Lu2PbBr2 (R-3m)

This crystal was built from Lu2PbCl2 (R-3m; itself a constructed crystal) by replacing Cl by Br.

We optimised the atoms and lattice with plane-wave r2SCAN+D3(BJ), keeping the symmetry. We then ran the hybrid HISS on the result. For comparison we relaxed it with the hybrid HSE06+D3(BJ) and rVV10.

Computing times, on virtual CPUs of a shared Intel Xeon server
Method | k-points | One run
r2SCAN+D3(BJ) | 10×10×10 | 2.1 min on 1 CPU
rVV10 | 10×10×10 | 97 s on 1 CPU
r2SCAN+rVV10 | 10×10×10 | 1.7 min on 1 CPU
HISS | 6×6×6 | 63 s on 4 CPUs
HSE06+D3(BJ) | 8×8×8 | 83 s on 8 CPUs
One run is the wall time to compute the 5-atom cell from scratch, at fixed geometry with those k-points, plus any analysis of its bands, orbitals and charges, which differs between methods.

Spin-orbit coupling is left out of the properties listed below, though the crystal holds Pb. The formation energy's elemental references include the Br2 molecule. HSE06+D3(BJ): In tests on layered crystals, this functional made a layer's own lattice about 1% too small, and put the layers about 3% too close. HISS is a doubly range-separated hybrid on PBE, with exact exchange only at middle range. The density of states is a broadened average over interpolated bands, and can be 20% or more from the value at the Fermi level itself.

Trigonal, R-3m (No. 166, hexagonal axes), with a = 4.207 Å, c = 29.225 Å
Br 6c (0, 0, 0.2192)
Lu 6c (0, 0, 0.3912)
Pb 3a (0, 0, 0)

Property | Method and value
Band gap (eV) | r2SCAN+D3(BJ) gives 0.14, HSE06+D3(BJ) gives 0.24, rVV10 gives 0.00, HISS gives 0.41
Formation energy (eV/atom) | r2SCAN+D3(BJ) gives −1.431, HSE06+D3(BJ) gives −1.409, rVV10 gives −1.201
Volume per atom (Å³) | r2SCAN+D3(BJ) gives 29.87, HSE06+D3(BJ) gives 28.94, rVV10 gives 30.49
Bulk modulus (GPa) | rVV10 gives 27
Density of states at E_F (states/eV per atom) | rVV10 gives 0.19
Shear modulus (GPa) | rVV10 gives 14
Highest phonon at Γ (cm⁻¹) | r2SCAN+D3(BJ) gives 156, rVV10 gives 145

At 0 K, r2SCAN+D3(BJ) finds no imaginary vibration at the zone centre.